Relaxed surfaces of Ba3Sc2ZnCdAs2O5 (I-4m2)

Miller indices refer to the conventional cell with roughly a = 4.2 Å, c = 28.7 Å. A slab's termination, or an adsorbate's site, needn't be the most stable one. Unless it was free, the lattice is the bulk crystal's, which may come from another functional.

A (105) slab (12 As, 18 Ba, 6 Cd, 30 O, 12 Sc and 6 Zn atoms), relaxed in r2SCAN with the first 30 atoms held:
84
Lattice="8.4497 0 0 -2.1124 17.8348 0 0 0 26.0128" pbc="T T F"
Ba 0 9.078 11.304
Ba 4.225 9.078 11.304
O 0 6.038 11.692
O 4.225 6.038 11.692
Sc 2.112 6.241 11.841
Sc 6.337 6.241 11.841
Cd 2.112 17.37 12.155
Cd 6.337 17.37 12.155
Ba 0 3.43 12.397
Ba 4.225 3.43 12.397
O 2.112 10.866 12.619
O 6.337 10.866 12.619
As 2.112 14.814 12.899
As 6.337 14.814 12.899
O 2.112 7.827 13.006
O 6.337 7.827 13.006
As 2.112 0.839 13.114
As 6.337 0.839 13.114
O 2.112 4.786 13.393
O 6.337 4.786 13.393
Ba 0 12.223 13.616
Ba 4.225 12.223 13.616
Zn 0 16.119 13.857
Zn 4.225 16.119 13.857
Sc 2.112 9.413 14.172
Sc 6.337 9.413 14.172
O 0 9.617 14.322
O 4.225 9.617 14.322
Ba 0 6.576 14.709
Ba 4.225 6.576 14.709
O 0.002 8.512 8.116
O 4.223 8.38 8.2
Ba 0 11.795 8.343
Sc 2.139 8.664 8.561
Sc 6.311 8.661 8.56
Cd -0.043 2.117 8.943
Cd 4.27 2.12 8.947
Ba 4.216 5.846 9.008
Ba 0.007 5.877 9.001
O 1.887 13.277 9.322
O 6.563 13.276 9.322
As 2.111 17.402 9.388
As 6.338 17.401 9.386
As 2.11 3.455 9.598
As 6.342 3.549 9.561
O 6.428 10.211 9.649
O 2.023 10.211 9.652
Ba 4.225 14.501 9.705
O 2.099 7.269 9.946
O 6.352 7.273 9.945
Ba -0.001 14.865 10.251
Zn 6.338 0.525 10.427
Zn 2.112 0.719 10.419
Sc 2.155 11.913 10.772
Sc 6.294 11.912 10.771
O 0 11.941 10.959
O 4.225 12.142 10.97
O 0 3.53 15.052
O 4.225 3.763 15.075
Sc 2.067 3.767 15.252
Sc 6.383 3.768 15.253
Cd 2.113 14.891 15.572
Cd 6.336 14.952 15.563
Ba 4.225 0.772 15.766
O 2.127 8.448 16.083
O 6.323 8.447 16.083
Ba -0.001 1.14 16.286
O 2.186 5.487 16.359
O 6.263 5.487 16.36
As 2.117 12.278 16.617
As 6.333 12.278 16.611
As 0.001 16.09 16.61
As 4.223 16.091 16.613
O 2.342 2.389 16.685
O 6.108 2.388 16.684
Zn -0.011 13.596 16.949
Ba 4.225 9.84 17.018
Ba -0.001 9.872 17.011
Zn 4.236 13.6 16.952
Sc 2.086 7.039 17.452
Sc 6.364 7.039 17.453
Ba 4.224 3.856 17.673
O 0 7.334 17.813
O 4.224 7.2 17.888

A (100) slab (10 As, 15 Ba, 5 Cd, 25 O, 10 Sc and 5 Zn atoms), relaxed in r2SCAN:
70
Lattice="4.2248 0 0 0 28.7417 0 0 0 24.2497" pbc="T T F"
As 0 6.023 7.489
Cd 2.112 21.595 7.844
As 0 23.001 7.841
Zn 2.112 7.104 7.898
Ba 0 10.571 7.861
Ba 0 18.053 7.893
O 2.112 12.146 7.953
O 2.112 16.504 7.967
Sc 0 1.937 8.126
O 2.112 2.236 8.057
O 2.112 26.543 8.088
Sc 0 26.805 8.147
Ba 0 14.312 8.224
O 0 0.009 8.352
Ba 2.112 4.046 9.932
Cd 0 7.291 9.874
As 2.112 9.016 9.935
As 2.112 19.729 9.871
Zn 0 21.506 9.919
Ba 2.112 0.006 10.038
O 0 12.18 9.981
Sc 2.112 12.309 10.036
O 2.112 14.323 10.041
Sc 2.112 16.325 10.045
O 0 16.485 9.995
Ba 2.112 24.728 9.994
O 0 2.432 10.055
O 0 26.379 10.083
O 0 0.051 12.125
Sc 0 2.052 12.125
O 2.112 2.362 12.125
As 0 5.825 12.125
Zn 2.112 7.345 12.125
Ba 0 10.393 12.125
O 2.112 12.129 12.125
Ba 0 14.301 12.125
O 2.112 16.572 12.125
Ba 0 18.274 12.125
Cd 2.112 21.32 12.125
As 0 22.924 12.125
O 2.112 26.504 12.125
Sc 0 26.791 12.125
Ba 2.112 0.006 14.212
O 0 2.432 14.195
Sc 2.112 12.309 14.214
O 2.112 14.323 14.208
Sc 2.112 16.325 14.204
O 0 26.379 14.167
Ba 2.112 4.046 14.318
As 2.112 9.016 14.315
O 0 12.18 14.268
O 0 16.485 14.255
Zn 0 21.506 14.331
Ba 2.112 24.728 14.256
Cd 0 7.291 14.375
As 2.112 19.729 14.378
O 0 0.009 15.898
Ba 0 14.312 16.026
Sc 0 1.937 16.123
Sc 0 26.805 16.103
O 2.112 2.236 16.192
O 2.112 26.543 16.161
O 2.112 12.146 16.297
O 2.112 16.504 16.283
Zn 2.112 7.104 16.352
Ba 0 10.571 16.388
Ba 0 18.053 16.357
Cd 2.112 21.595 16.405
As 0 23.001 16.409
As 0 6.023 16.761

A (105) slab (6 As, 9 Ba, 3 Cd, 15 O, 6 Sc and 3 Zn atoms), relaxed in r2SCAN with the first 16 atoms held:
42
Lattice="4.2248 0 0 -2.1124 17.8348 0 0 0 25.6251" pbc="T T F"
Ba 0 4.074 10.917
O 0 1.034 11.304
Sc 2.112 1.237 11.453
Cd 2.112 12.366 11.768
Ba 2.112 16.261 12.009
O 2.112 5.862 12.231
As 2.112 9.81 12.511
O 2.112 2.823 12.619
As 0 13.67 12.726
O 0 17.616 13.005
Ba 0 7.219 13.228
Zn 0 11.114 13.47
Sc 2.112 4.409 13.784
O 0 4.613 13.934
Ba 0 1.572 14.321
O 2.112 16.367 14.709
O 0 3.266 7.827
Sc 2.112 3.587 8.187
Cd 2.112 14.912 8.516
Ba 0 0.823 8.597
As 2.112 12.362 9.041
O 2.112 8.322 9.064
As 0 16.215 9.295
Ba 0 9.481 9.429
O 2.112 2.087 9.534
O 2.112 4.962 9.451
Zn 0 13.496 9.898
Sc 2.112 6.821 10.271
O 0 7.023 10.681
Sc 0 16.466 14.733
Cd 2.112 9.861 15.166
Ba 2.112 13.482 15.407
O 2.112 3.344 15.728
O 2.112 0.315 16.014
As 2.112 7.249 16.343
As 0 11.034 16.311
O 0 15.323 16.45
Ba 0 4.837 16.605
Zn 0 8.555 16.637
Sc 2.112 1.932 17.06
Ba 2.112 16.664 17.267
O 0 1.974 17.459

A (103) slab (6 As, 9 Ba, 3 Cd, 15 O, 6 Sc and 3 Zn atoms), relaxed in r2SCAN with the first 19 atoms held:
42
Lattice="4.2248 0 0 -2.1124 15.7061 0 0 0 27.9355" pbc="T T F"
Ba 0 7.873 11.766
Sc 2.112 14.098 12.202
O 0 14.329 12.304
Cd 0 4.018 12.374
O 2.112 9.412 12.444
As 2.112 5.499 13.028
Ba 0 11.444 13.341
As 0 1.684 13.654
O 2.112 13.475 14.236
Zn 2.112 3.165 14.307
O 0 8.561 14.378
Sc 2.112 8.791 14.479
Ba 0 15.016 14.916
O 2.112 10.592 15.274
Ba 0 6.168 15.631
Sc 2.112 12.393 16.068
Cd 0 2.313 16.24
O 0 12.625 16.17
O 2.112 7.707 16.31
Ba 0 9.829 7.959
Cd 0 5.987 8.672
O 2.112 11.201 8.662
As 2.112 7.481 8.994
As 0 3.548 9.651
Ba 0 13.106 9.761
Zn 2.112 4.8 10.418
O 2.112 15.021 10.384
O 0 10.322 10.498
Sc 2.112 10.462 10.614
Ba 2.112 0.99 10.882
O 2.112 12.258 11.468
As 2.112 3.764 16.937
Ba 0 9.68 17.181
As 0 0.052 17.833
Zn 2.112 1.399 17.894
O 2.112 11.922 18.145
O 0 6.987 18.165
Sc 2.112 7.192 18.219
O 2.112 9.063 18.848
Ba 0 13.406 18.759
Sc 2.112 10.747 19.739
O 0 11.12 20.038

A (001) slab (4 As, 6 Ba, 2 Cd, 10 O, 4 Sc and 2 Zn atoms), relaxed in r2SCAN with the first 10 atoms held:
28
Lattice="5.9748 0 0 0 5.9748 0 0 0 30.1709" pbc="T T F"
As 0 0 12.801
As 2.987 2.987 12.801
Ba 2.987 0 14.464
Ba 0 2.987 14.464
O 1.494 1.494 16.148
O 4.481 1.494 16.146
O 1.494 4.481 16.146
O 4.481 4.481 16.148
Sc 0 0 16.399
Sc 2.987 2.987 16.399
Ba 0 0 8.375
As 2.987 0 9.546
As 0 2.987 9.546
Cd 1.524 1.524 11.182
Zn 4.447 1.528 11.182
Zn 1.528 4.447 11.182
Cd 4.451 4.451 11.182
Ba 0 2.987 18.288
O 0 0 18.371
O 2.987 2.987 18.371
Ba 2.987 0 18.558
Sc 0 0 20.316
Sc 2.987 2.987 20.316
O 1.445 1.542 20.594
O 4.529 1.542 20.593
O 1.445 4.433 20.593
O 4.53 4.433 20.594
Ba 0 2.987 22.012

A (102) slab (12 As, 18 Ba, 6 Cd, 30 O, 12 Sc and 6 Zn atoms), relaxed in r2SCAN with the first 38 atoms held:
84
Lattice="4.2248 0 0 0 29.9581 0 0 0 29.6875" pbc="T T F"
Ba 2.112 1.958 12.129
O 2.112 10.465 12.428
O 2.112 25.446 12.428
Sc 0 25.686 12.499
As 2.112 18.532 12.598
Cd 0 5.106 13.054
Ba 0 12.596 13.054
Zn 0 20.085 13.054
O 0 27.575 13.054
As 2.112 6.66 13.511
Sc 0 29.463 13.61
O 2.112 14.725 13.68
O 2.112 29.706 13.681
Ba 2.112 23.234 13.98
Ba 0 16.341 14.155
O 0 9.871 14.455
Sc 2.112 10.112 14.526
O 0 24.848 14.454
As 0 2.957 14.624
Zn 2.112 4.51 15.081
O 2.112 12 15.081
Cd 2.112 19.489 15.081
Ba 2.112 26.979 15.081
As 0 21.043 15.538
Sc 2.112 13.888 15.636
O 0 14.131 15.708
O 0 29.108 15.707
Ba 0 7.659 16.007
Ba 2.112 0.766 16.182
O 2.112 9.273 16.481
O 2.112 24.254 16.482
Sc 0 24.495 16.552
As 2.112 17.34 16.651
Cd 0 3.915 17.108
Ba 0 11.404 17.108
Zn 0 18.894 17.108
O 0 26.383 17.108
As 2.112 5.468 17.564
Ba 0 10.307 7.946
As 2.112 20.145 8.318
O 2.112 11.756 8.463
Zn 0 21.105 9.031
Cd 0 6.566 9.13
As 2.112 8.092 9.262
Ba 0 13.797 9.315
O 2.112 15.838 9.671
Ba 0 17.515 9.875
Ba 2.112 24.529 9.977
As 0 4.274 10.432
O 0 11.14 10.403
Sc 2.112 11.3 10.495
O 0 26.009 10.467
Zn 2.112 5.627 11.002
Cd 2.112 20.69 10.962
O 2.112 13.208 11.088
Ba 2.112 28.201 11.286
As 0 22.333 11.458
Sc 2.112 15.144 11.6
O 0 15.336 11.634
O 0 0.199 11.713
Ba 0 8.825 11.954
Sc 0 28.289 17.631
O 2.112 28.55 17.749
O 2.112 13.713 17.764
Ba 2.112 21.938 18.044
Ba 0 15.246 18.179
O 0 8.813 18.418
Sc 2.112 9.033 18.434
O 0 23.605 18.448
O 2.112 10.974 18.815
Zn 2.112 3.242 18.851
As 0 1.894 18.979
Ba 2.112 25.709 19.079
Cd 2.112 18.418 19.196
Sc 2.112 12.748 19.501
As 0 19.764 19.573
O 0 13.145 19.728
O 0 28.081 19.765
Ba 2.112 29.618 20.199
O 2.112 23.149 20.396
Sc 0 23.373 20.413
O 0 25.31 20.785
Sc 0 27.093 21.476
O 2.112 27.493 21.731
